Relaxed structures: amorphous SiO2/HfO2 with an oxide layer of 50% Bi and 50% Ti

Each slab has the added oxide between SiO2 below and HfO2 above. Learned potentials melted, quenched and relaxed it. DFT then relaxed only its middle, for up to 12 steps.

A slab (Bi4Hf24O110Si24Ti4), relaxed in r2SCAN:
166
Lattice="10.5 0 0 0 10.5 0 0 0 29" pbc="T T F"
O 4.412 6.795 5.078
O 7.144 5.593 5.179
O 6.762 8.245 5.218
O 9.366 8.758 5.226
O 7.743 0.365 5.412
O 1.712 7.989 5.408
O 1.966 5.513 5.614
Si 6.051 6.814 5.593
O 9.973 4.476 5.66
Si 2.872 6.86 5.799
Si 7.913 9.271 5.807
O 7.751 3.126 5.957
Si 8.308 4.665 5.983
Si 0.274 8.526 6.046
O 5.55 1.588 6.088
Si 7.18 1.645 6.287
Si 0.908 4.649 6.52
O 0.64 10.018 6.537
O 3.124 0.401 6.638
O 1.903 3.441 7.043
Si 4.538 0.977 7.206
O 5.881 6.712 7.205
O 10.245 7.582 7.246
O 8.402 5.485 7.38
O 3.268 7.054 7.376
Si 1.796 0.036 7.508
O 7.734 9.245 7.455
O 4.245 4.676 7.581
O 7.498 1.3 7.865
O 0.429 5.288 7.952
Si 4.544 6.226 7.963
Si 9.655 6.299 8.031
Si 3.195 3.532 8.055
O 5.365 10.351 8.056
O 4.045 2.17 8.164
O 1.057 1.199 8.403
Si 6.973 10.341 8.414
O 2.264 9.379 8.554
O 9.204 6.987 9.423
O 2.726 3.8 9.576
O 4.711 6.416 9.559
O 9.89 9.793 9.605
Si 0.378 0.608 9.801
O 7.163 10.324 9.988
Si 2.089 8.99 10.099
Si 9.844 8.265 10.259
O 0.922 7.906 10.357
O 10.159 1.831 10.53
Bi 8.129 4.451 10.614
O 3.408 8.358 10.719
O 1.613 10.449 10.742
O 6.669 3.02 10.788
Si 3.934 6.829 10.938
Ti 6.568 1.216 11.181
Si 2.651 4.152 11.153
O 2.738 5.774 11.222
O 4.786 0.966 11.325
O 1.271 3.543 11.71
O 9.118 8.203 11.678
O 7.507 5.995 11.87
Si 10.435 2.659 11.95
O 3.804 3.478 12.083
O 9.199 3.644 12.184
O 4.856 6.867 12.249
Bi 3.322 0.868 12.719
O 7.382 1.017 12.689
Si 8.247 7.197 12.666
O 0.136 1.56 13.101
O 7.165 8.2 13.342
O 4.232 9.595 13.27
Ti 5.327 8.202 13.462
Bi 5.019 3.967 13.732
O 9.241 6.558 13.754
Bi 9.102 0.473 14.091
O 1.267 6.851 14.472
O 4.316 1.965 14.583
O 3.547 4.956 14.629
Si 10.29 6.462 14.986
O 4.787 7.55 14.999
O 8.696 2.166 15.242
Hf 3.016 6.717 15.368
O 0.284 10.233 15.397
O 10.359 4.918 15.564
Si 4.148 1.238 16.049
O 5.011 10.35 16.023
O 9.805 7.541 16.11
Ti 9.284 3.55 16.211
O 2.558 0.788 16.291
O 2.31 8.639 16.439
Si 1.468 10.034 16.386
O 7.872 4.535 16.582
O 7.057 8.65 16.562
Si 5.738 9.374 17.114
O 3.046 6.189 17.208
O 4.28 2.105 17.392
Hf 8.732 8.313 17.522
O 9.498 2.693 17.901
O 4.803 8.426 18.044
O 1.159 10.21 18.034
O 6.084 5.938 18.065
O 9.062 10.272 18.065
O 6.319 0.015 18.203
O 1.641 3.229 18.415
Ti 7.528 4.966 18.357
O 8.575 6.546 18.419
O 6.864 3.09 18.497
O 0.96 6.723 18.512
Hf 2.537 8.234 18.526
Hf 2.668 1.389 18.625
Hf 7.96 1.37 18.655
Hf 2.41 5.118 18.744
O 3.361 10.014 19.183
O 4.103 4.511 19.498
O 9.167 4.626 19.748
O 3.383 6.888 19.705
O 9.333 8.418 19.701
Hf 10.494 3.098 19.77
Hf 5.332 6.634 19.767
Hf 10.433 10.102 19.808
Hf 5.432 3.143 19.899
Hf 10.077 6.49 19.891
Hf 5.214 10.2 19.913
O 4.095 1.641 19.993
O 9.275 1.397 20.131
O 1.307 1.357 20.233
O 6.601 1.286 20.344
O 6.2 8.413 20.339
O 1.353 8.633 20.281
O 1.142 4.895 20.361
O 6.525 4.967 20.367
O 0.075 3.154 21.97
O 5.321 3.155 21.994
O 0.073 6.652 21.97
O 5.32 6.654 21.993
O 0.073 10.153 21.97
O 5.32 10.153 21.994
O 2.603 3.147 22.18
O 7.848 3.156 22.178
O 2.602 6.649 22.177
O 7.847 6.653 22.178
O 2.603 10.149 22.18
O 7.845 10.155 22.18
Hf 1.488 1.398 22.458
Hf 6.733 1.405 22.475
Hf 1.488 4.898 22.455
Hf 6.733 4.904 22.476
Hf 1.488 8.399 22.456
Hf 6.733 8.403 22.476
Hf 4.068 3.147 23.577
Hf 9.325 3.153 23.558
Hf 4.067 6.648 23.575
Hf 9.325 6.652 23.558
Hf 4.068 10.148 23.577
Hf 9.324 10.152 23.558
O 0.116 1.403 23.926
O 5.363 1.402 23.95
O 0.118 4.9 23.926
O 0.117 8.403 23.925
O 2.92 1.398 23.998
O 8.177 1.406 23.993
O 2.92 4.898 23.993
O 5.364 4.902 23.951
O 8.178 4.905 23.994
O 2.92 8.398 23.994
O 5.364 8.399 23.951
O 8.178 8.403 23.992

A slab (Bi4Hf24O110Si24Ti4), relaxed in r2SCAN:
166
Lattice="10.5 0 0 0 10.5 0 0 0 29" pbc="T T F"
O 4.008 6.889 5.124
O 0.987 2.714 5.262
O 1.86 5.415 5.251
O 1.375 8.033 5.308
O 0.278 0.039 5.455
O 5.607 4.732 5.495
O 6.736 7.254 5.509
Si 2.464 6.873 5.721
O 9.162 8.438 5.662
O 5.872 1.86 5.845
Si 5.41 6.345 5.819
Si 0.933 4.253 5.884
O 9.908 4.815 5.989
Si 0.179 8.973 5.961
Si 1.073 1.298 6.114
O 6.916 9.828 6.108
O 2.594 0.757 6.335
Si 6.163 3.413 6.312
O 7.766 3.491 6.33
Si 7.649 8.38 6.3
Si 6.219 0.589 6.842
Si 8.824 4.387 7.13
O 2.664 7.051 7.341
O 1.383 4.031 7.413
O 5.21 6.527 7.417
O 4.829 0.07 7.538
O 0.527 1.597 7.644
O 0.377 8.959 7.56
Si 3.307 0.58 7.79
O 5.564 3.476 7.813
O 8.032 5.595 7.81
O 7.77 8.082 7.91
O 7.292 1.156 7.955
Si 3.836 6.4 8.268
O 3.392 2.081 8.413
Si 0.557 3.048 8.392
O 9.531 3.603 8.37
O 3.46 4.846 8.391
Si 4.21 3.451 8.676
O 2.446 10.055 8.752
Si 7.967 6.834 8.909
Si 0.685 9.678 8.939
O 9.789 0.044 9.147
Si 8.237 0.632 9.243
O 4.048 7.11 9.694
O 0.929 2.777 9.942
O 6.674 6.661 9.85
O 9.204 7.14 9.918
O 8.326 2.017 10.053
O 4.714 3.517 10.177
O 0.827 8.641 10.175
O 7.46 10.074 10.19
Si 5.359 6.972 10.712
O 4.875 0.491 10.925
Si 10.19 7.787 11.075
O 7.103 3.992 11.333
Bi 3.466 9.501 11.262
Si 5.479 4.109 11.449
O 5.335 8.411 11.446
Si 0.498 2.463 11.497
Si 8.096 2.726 11.471
Ti 6.433 0.016 11.659
O 5.112 5.683 11.656
O 0.295 0.854 11.797
O 9.592 3.178 11.925
O 0.326 6.657 12.002
O 9.558 8.993 12.021
O 7.363 1.603 12.426
O 1.738 3.007 12.372
O 4.948 3.124 12.58
Si 10.19 10.238 12.88
O 3.482 10.365 13.209
O 6.411 9.925 13.366
O 1.004 9.649 13.686
O 9.176 0.345 13.961
Si 1.809 3.1 14.013
Bi 0.205 6.16 14.207
Si 2.235 0.051 14.273
Ti 4.949 3.089 14.353
O 8.767 5.321 14.371
O 4.56 7.827 14.377
O 1.631 1.54 14.492
O 0.689 4.141 14.457
O 3.224 3.588 14.626
O 5.813 4.635 14.599
Hf 7.413 0.951 14.743
O 5.33 1.323 14.662
Hf 4.944 9.66 14.833
Ti 7.505 4.825 15.494
O 7.261 2.778 15.648
O 3.019 10.012 15.576
Bi 4.315 6.314 15.752
O 6.688 9.95 15.892
O 6.803 6.404 16.007
O 2.087 6.578 15.959
O 8.014 4.633 17.451
O 5.168 7.941 17.501
O 8.054 1.074 17.589
Bi 1.439 10.08 17.602
O 2.734 1.448 17.719
O 0.258 1.476 17.71
O 2.712 4.35 17.746
O 0.245 4.473 17.694
O 5.506 4.545 17.715
O 0.226 7.833 17.683
O 5.523 1.145 17.756
Hf 1.407 6.13 17.801
O 7.856 8.139 17.839
Hf 6.835 2.805 17.921
Hf 6.837 6.379 18.035
Hf 6.886 9.928 18.013
Ti 1.631 2.877 18.291
O 3.034 6.514 18.988
O 3.09 9.742 19.007
Hf 4.135 1.14 19.197
Hf 9.44 1.143 19.198
Hf 4.147 4.56 19.209
Hf 9.436 4.599 19.214
Hf 9.443 8.091 19.202
Hf 4.228 8.106 19.269
O 8.256 2.884 19.368
O 8.314 6.29 19.441
O 8.333 9.918 19.461
O 5.535 2.858 19.637
O 5.576 9.796 19.643
O 0.323 9.9 19.575
O 0.328 2.897 19.737
O 2.984 2.857 19.687
O 0.33 6.253 19.695
O 5.528 6.356 19.683
O 4.421 1.092 21.346
O 9.672 1.095 21.334
O 4.421 4.591 21.346
O 9.675 4.597 21.331
O 4.417 8.099 21.346
O 9.671 8.106 21.332
O 1.703 1.096 21.537
O 6.949 1.093 21.54
O 1.704 4.594 21.534
O 6.949 4.596 21.532
O 1.7 8.098 21.539
O 6.947 8.096 21.533
Hf 0.589 2.844 21.817
Hf 5.836 2.844 21.826
Hf 0.59 6.345 21.815
Hf 5.835 6.345 21.826
Hf 0.587 9.848 21.819
Hf 5.833 9.845 21.829
Hf 3.173 1.093 22.932
Hf 8.427 1.094 22.922
Hf 3.172 4.591 22.93
Hf 8.425 4.596 22.916
Hf 3.171 8.095 22.932
Hf 8.424 8.097 22.918
O 4.469 2.841 23.302
O 7.28 2.849 23.347
O 9.72 2.847 23.288
O 2.027 6.343 23.348
O 4.47 6.344 23.302
O 7.281 6.347 23.346
O 9.722 6.348 23.285
O 4.469 9.844 23.307
O 9.72 9.848 23.295
O 2.025 2.845 23.353
O 2.025 9.846 23.353
O 7.279 9.843 23.351

A slab (Bi4Hf24O110Si24Ti4), relaxed in r2SCAN:
166
Lattice="10.5 0 0 0 10.5 0 0 0 29" pbc="T T F"
O 7.545 0.778 5.069
O 10.329 0.141 5.185
O 1.851 8.677 5.297
O 4.796 1.503 5.413
O 2.401 5.958 5.515
O 2.276 0.732 5.563
O 6.737 3.185 5.581
Si 8.825 0.057 5.798
Si 6.364 1.635 5.826
O 4.416 7.71 5.798
O 8.548 8.969 5.793
Si 1.202 10.078 5.89
O 6.147 5.694 5.993
Si 2.773 7.508 5.95
O 2.776 3.269 6.073
Si 3.366 1.736 6.18
O 0.393 4.509 6.529
Si 2.027 4.667 6.483
Si 6.69 4.343 6.694
O 9.346 6.672 6.734
Si 5.548 6.995 6.755
Si 8.456 7.984 7.058
O 8.212 4.478 7.236
O 8.913 0.657 7.33
Si 9.656 5.201 7.345
O 6.854 7.806 7.267
O 6.475 1.238 7.408
O 2.497 7.604 7.55
O 0.888 9.844 7.481
O 3.584 1.217 7.696
O 5.593 3.934 7.836
O 2.55 5.073 7.971
O 4.798 6.534 8.115
Si 7.773 1.135 8.392
O 9.142 8.653 8.363
Si 3.217 6.475 8.461
Si 0.05 9.358 8.783
O 10.115 5.268 8.892
O 8.331 2.501 9.067
Si 3.814 1.22 9.303
Si 5.323 3.916 9.457
O 0.915 8.253 9.522
O 7.393 0.181 9.639
O 4.84 2.394 9.75
O 10.291 0.094 9.764
O 4.408 10.302 9.876
O 2.404 1.497 10.049
O 2.72 6.814 10.012
O 4.358 5.011 10.126
O 6.718 4.204 10.229
Si 10.489 4.86 10.421
Si 7.982 3.254 10.47
O 1.067 3.657 10.609
O 9.129 4.218 11.035
Si 1.312 7.61 10.963
O 5.135 7.968 11.125
Si 7.496 0.48 11.24
Si 1.651 2.281 11.25
O 0.413 6.233 11.186
Si 4.874 9.569 11.26
Ti 4.118 6.409 11.391
Si 10.348 10.324 11.357
O 7.616 2.068 11.517
O 0.471 8.904 11.797
O 8.796 10.23 11.844
O 0.549 1.192 11.898
O 6.187 10.322 11.911
O 2.485 7.631 12.207
O 3.781 9.823 12.42
O 2.544 2.535 12.555
O 4.374 5.662 12.919
Bi 8.179 6.999 12.899
Si 2.958 8.78 13.405
O 9.169 5.396 13.667
O 1.981 9.889 14.099
Hf 2.359 1.419 14.179
O 7.84 0.93 14.259
O 6.672 6.601 14.337
O 3.794 7.883 14.408
O 8.675 8.321 14.468
Bi 9.717 10.331 14.546
O 4.323 1.396 14.599
Ti 6.157 0.569 14.727
O 0.513 1.827 15.029
Hf 4.66 6.094 14.967
Bi 8.225 4.472 15.271
O 6.216 9.414 15.28
O 5.152 4.1 15.379
O 2.505 2.704 15.866
Hf 7.369 7.882 16.029
Ti 4.478 2.622 16.206
O 3.08 5.748 16.225
O 6.119 1.532 16.279
O 10.064 3.897 16.283
Si 0.857 2.771 16.439
O 8.67 6.241 16.481
O 9.804 9.908 16.545
O 5.855 6.621 16.655
O 0.52 1.653 17.647
O 7.545 9.109 17.725
O 4.25 1.565 17.817
O 1.333 3.873 17.773
O 4.35 4.036 17.886
Ti 2.718 5.329 17.904
O 4.69 9.343 17.856
O 7.849 1.388 18.031
O 7.682 4.348 18.035
Hf 9.801 5.338 18.044
Hf 5.917 0.387 18.11
Hf 9.489 0.422 18.229
Hf 5.87 5.4 18.343
O 1.121 6.328 18.263
O 3.91 6.474 18.772
O 9.241 6.978 19.086
Bi 0.873 8.261 19.302
Hf 4.503 8.295 19.449
Hf 7.799 2.885 19.509
O 6.286 7.004 19.463
Hf 7.82 8.268 19.541
Hf 4.147 2.741 19.56
Hf 0.966 2.777 19.554
O 6.014 1.767 19.659
O 2.515 1.647 19.84
O 9.621 1.813 19.793
O 9.699 4.318 19.799
O 2.606 4.25 19.95
O 9.476 9.621 19.852
O 6.055 4.262 20.018
O 2.705 9.132 19.955
O 6.15 9.603 19.973
O 0.862 3.117 21.627
O 4.363 3.117 21.624
O 7.865 3.119 21.622
O 0.855 8.368 21.619
O 4.364 8.367 21.619
O 7.874 8.369 21.619
O 0.862 0.396 21.814
O 4.363 0.392 21.815
O 7.865 0.395 21.81
O 0.861 5.643 21.815
O 4.362 5.642 21.816
O 7.863 5.645 21.811
Hf 2.61 4.528 22.109
Hf 6.113 4.529 22.106
Hf 9.611 4.526 22.107
Hf 2.61 9.781 22.102
Hf 6.116 9.78 22.101
Hf 9.613 9.777 22.104
Hf 0.862 1.862 23.209
Hf 4.363 1.864 23.206
Hf 7.865 1.862 23.204
Hf 0.859 7.115 23.203
Hf 4.363 7.114 23.203
Hf 7.864 7.114 23.202
O 2.612 0.716 23.63
O 6.114 0.715 23.629
O 9.613 0.711 23.632
O 2.613 3.157 23.582
O 6.114 3.156 23.577
O 9.609 3.154 23.58
O 2.611 5.968 23.631
O 6.113 5.967 23.629
O 9.61 5.963 23.631
O 2.609 8.408 23.57
O 6.115 8.407 23.571
O 9.613 8.406 23.582

A slab (Bi4Hf24O110Si24Ti4), relaxed in r2SCAN:
166
Lattice="10.5 0 0 0 10.5 0 0 0 29" pbc="T T F"
O 3.939 5.173 5.123
O 6.318 6.711 5.1
O 8.316 8.392 5.278
O 9.181 1.003 5.42
O 1.421 1.264 5.354
O 1.202 4.577 5.418
O 3.978 0.631 5.554
O 8.992 4.563 5.616
O 10.44 6.802 5.626
O 5.67 9.144 5.586
O 0.269 9.429 5.554
O 6.534 1.057 5.779
Si 5.37 5.598 5.791
Si 0.126 0.5 5.937
O 6.305 4.277 5.948
Si 6.825 8.054 5.861
Si 2.709 4.539 6.01
Si 9.786 8.22 5.985
Si 10.389 5.257 6.099
Si 5.329 0.082 6.229
Si 2.78 1.459 6.223
O 3.137 3.019 6.308
Si 7.97 1.132 6.501
Si 7.769 4.099 6.606
O 8.038 2.604 7.136
O 4.993 6.322 7.192
O 2.613 5.385 7.395
O 0.086 0.824 7.55
O 7.034 8.044 7.49
O 9.595 8.329 7.6
O 8.042 10.459 7.613
O 2.591 0.856 7.724
O 10.423 5.112 7.733
O 5.168 0.045 7.852
O 7.86 4.992 7.956
Si 3.793 6.082 8.235
Si 8.206 8.943 8.179
Si 1.27 0.757 8.651
Si 9.235 4.966 8.825
O 3.2 7.533 8.775
O 1.506 9.748 9.229
Si 5.273 0.409 9.417
O 4.214 5.149 9.504
O 9.023 6.312 9.735
Si 2.124 8.327 9.736
O 8.281 9.166 9.741
O 6.583 1.276 9.803
O 0.833 7.378 9.848
O 3.971 1.252 9.926
O 0.962 1.746 9.867
O 9.529 3.805 9.916
Bi 8.576 0.695 10.19
O 5.318 9.557 10.34
Si 10.122 6.922 10.766
Si 4.519 4.841 11.085
O 2.684 8.532 11.238
O 6.115 4.976 11.329
Si 0.862 1.611 11.529
Si 3.884 1.719 11.483
O 4.122 3.316 11.521
Si 9.874 4.212 11.498
O 0.14 5.628 11.621
O 9.52 8.04 11.763
O 10.228 0.528 11.865
Si 5.6 9.775 11.939
O 3.757 5.911 12.02
O 2.386 1.411 12.073
O 0.331 3.059 12.064
O 7.259 9.607 12.108
O 8.459 4.337 12.245
O 4.977 0.773 12.289
Si 7.131 5.227 12.555
O 7.4 6.844 12.633
Ti 3.433 7.624 12.635
Si 8.168 8.269 12.638
O 4.981 8.629 12.872
O 6.6 4.702 13.98
O 2.565 7.69 14.131
O 8.554 8.737 14.132
Bi 8.963 0.316 14.514
O 6.979 0.698 14.958
O 9.252 4.91 15.221
O 1.915 10.35 15.271
O 1.053 2.955 15.611
Ti 7.487 4.771 15.609
Bi 1.213 8.274 15.762
Hf 2.412 1.58 15.863
O 1.281 6.021 16.029
Ti 0.326 4.593 16.119
Bi 6.344 8.281 16.108
O 4.224 2.453 16.162
O 6.853 6.194 16.413
O 9.297 10.065 16.372
Hf 5.996 1.444 16.485
O 4.918 10.168 16.517
O 7.388 3.253 16.709
O 2.627 8.149 17.472
O 2.451 1.201 17.827
O 7.502 8.655 17.788
O 7.527 1.013 17.927
O 10.111 4.294 17.863
O 5.049 7.949 18.012
O 10.262 8.427 18.014
O 2.367 4.63 18.089
O 4.896 4.69 18.114
O 10.092 1.152 18.212
Hf 3.814 9.815 18.23
Ti 9.03 9.801 18.155
Hf 8.83 2.715 18.324
O 4.965 1.309 18.386
Hf 3.587 6.347 18.366
Hf 3.63 3.007 18.506
Hf 1.026 1.051 19.614
O 7.321 2.981 19.623
Hf 0.837 4.689 19.578
O 7.338 6.319 19.574
Hf 0.837 8.124 19.643
Hf 6.464 8.085 19.598
O 2.181 9.828 19.552
Hf 6.431 0.988 19.728
Hf 6.183 4.742 19.686
O 2.153 6.535 19.685
O 2.057 2.832 19.8
O 7.555 9.841 19.905
O 4.951 9.811 19.95
O 10.01 2.991 20.064
O 4.787 6.41 20.072
O 10.214 6.376 20.095
O 10.159 9.907 20.089
O 4.763 3.077 20.16
O 0.744 1.156 21.736
O 5.994 1.157 21.738
O 0.744 4.666 21.734
O 5.995 4.662 21.738
O 0.746 8.164 21.735
O 5.995 8.163 21.738
O 3.467 1.167 21.931
O 8.716 1.168 21.931
O 3.467 4.666 21.932
O 8.716 4.666 21.93
O 3.467 8.165 21.931
O 8.718 8.165 21.931
Hf 4.581 2.917 22.224
Hf 9.83 2.918 22.221
Hf 4.582 6.417 22.221
Hf 9.833 6.416 22.219
Hf 4.583 9.916 22.221
Hf 9.833 9.916 22.219
Hf 1.996 1.163 23.32
Hf 7.247 1.164 23.322
Hf 1.996 4.665 23.32
Hf 7.247 4.665 23.322
Hf 1.996 8.165 23.32
Hf 7.248 8.164 23.321
O 0.704 2.917 23.69
O 3.144 2.915 23.748
O 5.954 2.915 23.695
O 8.395 2.917 23.748
O 0.703 6.417 23.692
O 3.144 6.415 23.745
O 5.954 6.419 23.694
O 8.396 6.414 23.746
O 0.703 9.916 23.692
O 3.144 9.915 23.744
O 5.954 9.916 23.694
O 8.395 9.915 23.744

A slab (Bi4Hf24O110Si24Ti4), relaxed in r2SCAN:
166
Lattice="10.5 0 0 0 10.5 0 0 0 29" pbc="T T F"
O 1.486 5.811 5.029
O 1.448 0.438 5.323
O 2.027 2.975 5.285
O 0.643 8.482 5.386
O 9.312 0.175 5.704
O 3.98 1.221 5.701
Si 1.259 4.335 5.743
O 10.128 4.132 5.782
O 6.756 0.891 5.866
Si 1.515 7.2 5.939
O 5.111 9.277 5.947
Si 0.287 9.986 5.945
Si 2.407 1.551 6.019
O 3.102 7.544 6.152
Si 5.26 0.381 6.271
Si 8.188 0.898 6.678
Si 4.492 8.036 6.83
O 8.543 2.497 7.005
Si 9.067 4.085 7.038
O 7.865 5.227 6.959
O 5.612 6.841 7.026
O 1.867 4.511 7.246
O 0.76 6.857 7.345
O 2.063 1.444 7.649
O 0.387 9.993 7.568
Si 6.961 6.324 7.824
O 5.217 0.581 7.872
O 8.077 10.421 8.023
Si 0.943 5.465 8.166
O 10.018 4.666 8.289
O 7.754 7.709 8.257
O 4.125 8.691 8.287
Si 0.948 0.635 8.57
O 10.378 1.774 9.025
Si 7.703 9.155 9
Si 4.861 9.972 8.98
O 6.656 5.395 9.153
O 1.604 5.694 9.603
O 6.226 9.398 9.607
O 1.52 10.398 9.858
O 8.434 3.449 10.019
O 4.091 0.277 10.127
Si 9.521 2.278 10.325
O 8.617 9.003 10.328
Si 7.249 4.53 10.407
O 8.763 0.964 10.848
O 1.957 7.993 10.789
Si 1.253 6.552 10.918
O 6.077 3.67 11.124
O 10.154 6.724 11.059
Si 1.546 9.483 11.18
Si 3.649 0.924 11.527
O 2.515 2.066 11.52
O 0.053 2.67 11.497
O 7.779 5.632 11.469
Si 9.04 10.023 11.51
O 0.081 9.603 11.851
O 2.77 10.109 12.147
O 4.931 1.565 12.237
O 1.834 5.787 12.222
Si 9.115 6.157 12.193
Si 1.235 2.249 12.518
Si 5.89 2.861 12.526
O 9.896 4.854 12.8
O 8.184 10.092 12.893
O 7.304 2.183 12.974
Si 0.942 4.978 13.297
O 8.844 7.184 13.389
O 0.934 0.987 13.464
O 1.513 3.497 13.521
O 5.421 3.893 13.685
Si 7.638 0.84 13.826
O 1.879 8.29 13.849
O 4.67 7.661 14.101
Ti 2.122 10.222 14.25
O 3.43 0.891 14.454
O 6.346 0.327 14.63
O 0.82 5.695 14.735
O 8.817 1.284 14.861
Ti 3.065 7.434 14.939
Bi 6.546 7.829 14.867
O 3.567 5.486 15.249
Bi 10.186 7.679 15.207
Ti 4.929 4.379 15.408
O 3.362 9.265 15.705
O 0.946 10.1 15.811
Hf 4.789 0.543 15.911
Bi 9.892 4.239 15.895
O 4.677 2.647 16.017
O 6.276 5.878 15.974
Ti 9.86 0.615 16.196
O 9.047 6.258 16.441
O 1.755 7.356 16.427
O 8.866 9.458 16.358
O 0.173 2.216 16.556
O 5.978 9.042 16.58
Hf 2.156 9.327 17.478
O 0.678 4.677 17.566
O 3.586 0.435 17.68
O 6.131 0.944 17.694
Hf 7.347 5.829 17.742
Bi 2.098 2.551 17.839
O 8.586 4.084 17.82
Hf 7.428 9.656 17.826
O 8.697 0.977 17.88
O 6.073 4.105 17.87
O 3.274 4.577 18.008
O 3.487 7.787 18.035
Hf 2.031 6.237 18.252
O 7.946 7.746 18.276
O 0.962 0.292 18.373
Hf 7.215 2.525 18.395
O 0.77 8.161 18.504
O 5.829 6.205 19.154
Hf 4.683 0.713 19.427
Hf 9.994 4.347 19.412
Hf 4.675 4.364 19.402
O 5.977 9.506 19.414
Hf 10 0.93 19.487
O 0.642 2.679 19.479
Hf 9.651 7.653 19.473
Hf 4.739 7.88 19.538
O 0.6 6.005 19.715
O 3.413 2.474 19.783
O 5.892 2.472 19.824
O 8.556 5.865 19.84
O 8.932 9.603 19.828
O 8.624 2.566 19.936
O 3.382 6.097 19.98
O 3.423 9.588 19.973
O 4.543 0.785 21.575
O 9.79 0.794 21.563
O 4.547 4.287 21.572
O 9.792 4.292 21.566
O 4.547 7.78 21.578
O 9.794 7.789 21.567
O 2.016 0.78 21.759
O 7.263 0.795 21.767
O 2.017 4.279 21.761
O 7.265 4.297 21.771
O 2.021 7.779 21.766
O 7.265 7.792 21.77
Hf 8.378 9.544 22.05
Hf 3.133 2.532 22.052
Hf 8.378 2.544 22.051
Hf 3.135 6.028 22.056
Hf 8.38 6.043 22.056
Hf 3.133 9.531 22.057
Hf 0.543 0.782 23.147
Hf 5.794 0.79 23.16
Hf 0.544 4.28 23.15
Hf 5.794 4.29 23.162
Hf 0.545 7.78 23.151
Hf 5.796 7.787 23.165
O 4.5 2.539 23.529
O 9.751 2.54 23.523
O 4.497 6.031 23.538
O 9.748 6.038 23.529
O 4.497 9.537 23.536
O 9.747 9.544 23.521
O 1.692 2.529 23.573
O 6.943 2.541 23.582
O 1.689 6.027 23.575
O 6.942 6.043 23.588
O 1.688 9.53 23.574
O 6.94 9.541 23.579
